Relaxed structures: Pmn21 Cu3PSe4(010) on Pbca ZnSb(001)

1 cell of Cu3PSe4(010) on 1 of ZnSb(001), with [001] along [100]; the film is strained by +0.7% and −2.6% in the plane and +0.8% along its normal. The learned potential PET-MAD placed the film on the substrate, for up to three pairs of terminations. DFT then relaxed up to 6 Å on each side of the interface, with the rest of the substrate held and the rest of the film rigid, and the same atoms of each slab alone.

The interface (24 Cu, 8 P, 24 Sb, 32 Se and 24 Zn atoms), relaxed in r2SCAN+rVV10:
112
Lattice="6.194 0 0 0 7.6915 0 0 0 64" pbc="T T F"
Sb 5.323 0.52 7.469
Sb 3.958 4.362 7.465
Zn 5.973 2.819 8.43
Zn 3.3 6.662 8.408
Sb 2.211 3.234 9.374
Sb 0.875 7.08 9.375
Zn 3.727 1.141 9.639
Zn 5.531 5.002 9.642
Zn 0.305 0.861 11.482
Zn 2.79 4.704 11.481
Sb 5.266 3.227 11.64
Sb 4.025 7.071 11.639
Sb 2.216 0.639 13.405
Sb 0.881 4.485 13.405
Zn 3.338 3.038 13.543
Zn 5.953 6.884 13.543
Zn 0.241 3.038 15.543
Zn 2.856 6.884 15.543
Sb 5.313 0.639 15.682
Sb 3.978 4.485 15.682
Sb 2.216 3.206 17.453
Sb 0.881 7.052 17.453
Zn 3.338 0.808 17.591
Zn 5.953 4.654 17.591
Zn 0.241 0.808 19.592
Zn 2.856 4.654 19.592
Sb 5.313 3.206 19.73
Sb 3.978 7.052 19.73
Sb 2.216 0.639 21.502
Sb 0.881 4.485 21.502
Zn 3.338 3.038 21.64
Zn 5.953 6.884 21.64
Zn 0.241 3.038 23.641
Zn 2.856 6.884 23.641
Sb 5.313 0.639 23.779
Sb 3.978 4.485 23.779
Sb 2.23 3.201 25.545
Sb 0.865 7.043 25.535
Zn 3.326 0.799 25.679
Zn 5.951 4.64 25.703
Zn 0.16 0.832 27.617
Zn 2.828 4.698 27.647
Sb 3.96 7.057 27.823
Sb 5.35 3.249 27.894
Sb 2.079 0.653 29.447
Zn 3.257 2.96 29.568
Sb 0.982 4.59 29.582
Zn 5.972 6.936 29.728
Cu 2.027 3.627 31.74
Cu 2.155 7.47 31.845
Se 4.438 3.459 31.858
Se 4.574 7.378 31.855
P 5.218 1.598 32.941
Se 1.261 1.722 32.967
Cu 5.208 5.427 33.096
Se 1.394 5.536 33.077
Se 4.428 1.594 35.054
Cu 2.059 1.678 35.194
P 2.11 5.528 35.235
Se 4.367 5.46 35.308
Cu 5.243 3.476 36.244
Cu 5.258 7.423 36.257
Se 1.392 3.666 36.36
Se 1.407 7.38 36.371
Se 4.5 3.493 38.52
Se 4.497 7.477 38.521
Cu 2.158 3.608 38.638
Cu 2.153 7.361 38.627
Se 1.255 1.638 39.586
P 5.206 1.639 39.624
Cu 5.152 5.485 39.743
Se 1.335 5.486 39.828
Se 4.433 1.64 41.74
Cu 2.056 1.64 41.824
P 2.109 5.485 41.944
Se 4.352 5.485 41.982
Cu 5.256 3.516 42.934
Cu 5.249 7.454 42.936
Se 1.404 3.63 43.049
Se 1.4 7.341 43.044
Se 4.5 3.493 45.212
Se 4.497 7.477 45.213
Cu 2.158 3.608 45.329
Cu 2.153 7.361 45.319
Se 1.255 1.638 46.277
P 5.206 1.639 46.315
Cu 5.152 5.485 46.435
Se 1.335 5.486 46.519
Se 4.433 1.64 48.431
Cu 2.056 1.64 48.515
P 2.109 5.485 48.636
Se 4.352 5.485 48.673
Cu 5.256 3.516 49.626
Cu 5.249 7.454 49.627
Se 1.404 3.63 49.741
Se 1.4 7.341 49.735
Se 4.5 3.493 51.903
Se 4.497 7.477 51.904
Cu 2.149 3.62 52.015
Cu 2.144 7.349 52.005
Se 1.25 1.638 52.93
P 5.199 1.639 52.934
Se 1.377 5.487 53.244
Cu 5.185 5.484 53.3
Se 4.301 1.64 54.99
Cu 1.766 1.652 55.262
P 2.153 5.492 55.391
Cu 5.599 3.456 55.603
Se 4.404 5.484 55.576
Cu 5.587 7.509 55.6
Se 1.473 7.309 56.549
Se 1.482 3.678 56.563

The strained slab of Pmn21 Cu3PSe4(010) alone (24 Cu, 8 P and 32 Se atoms), relaxed in r2SCAN+rVV10:
64
Lattice="6.194 0 0 0 7.6915 0 0 0 38.4" pbc="T T F"
Se 4.549 3.454 6.804
Se 4.549 7.467 6.801
Se 1.261 1.609 7.745
Cu 2.442 3.608 7.71
Cu 2.445 7.301 7.708
P 5.198 1.614 7.95
Cu 4.923 5.462 8.069
Se 1.196 5.456 8.338
Cu 2.08 1.615 10
Se 4.454 1.613 10.1
P 2.084 5.457 10.407
Se 4.348 5.458 10.399
Cu 5.256 3.482 11.315
Cu 5.253 7.434 11.316
Se 1.411 3.535 11.422
Se 1.408 7.381 11.417
Se 4.487 3.465 13.585
Se 4.484 7.449 13.586
Cu 2.145 3.58 13.703
Cu 2.14 7.333 13.693
Se 1.242 1.61 14.651
P 5.194 1.611 14.689
Cu 5.139 5.457 14.809
Se 1.322 5.458 14.893
Se 4.42 1.612 16.805
Cu 2.043 1.612 16.889
P 2.096 5.457 17.009
Se 4.339 5.457 17.047
Cu 5.243 3.488 17.999
Cu 5.236 7.426 18.001
Se 1.391 3.602 18.114
Se 1.387 7.313 18.109
Se 4.487 3.465 20.277
Se 4.484 7.449 20.278
Cu 2.145 3.58 20.394
Cu 2.14 7.333 20.384
Se 1.242 1.61 21.342
P 5.194 1.611 21.38
Cu 5.139 5.457 21.5
Se 1.322 5.458 21.584
Se 4.42 1.612 23.496
Cu 2.043 1.612 23.58
P 2.096 5.457 23.701
Se 4.339 5.457 23.738
Cu 5.243 3.488 24.691
Cu 5.236 7.426 24.692
Se 1.391 3.602 24.806
Se 1.387 7.313 24.8
Se 4.487 3.465 26.968
Se 4.484 7.449 26.969
Cu 2.136 3.592 27.08
Cu 2.131 7.321 27.07
Se 1.238 1.61 27.995
P 5.186 1.611 27.999
Se 1.364 5.459 28.309
Cu 5.173 5.456 28.365
Se 4.288 1.612 30.055
Cu 1.753 1.624 30.327
P 2.14 5.464 30.456
Se 4.391 5.455 30.641
Cu 5.587 3.428 30.668
Cu 5.574 7.481 30.665
Se 1.469 3.65 31.628
Se 1.46 7.281 31.614
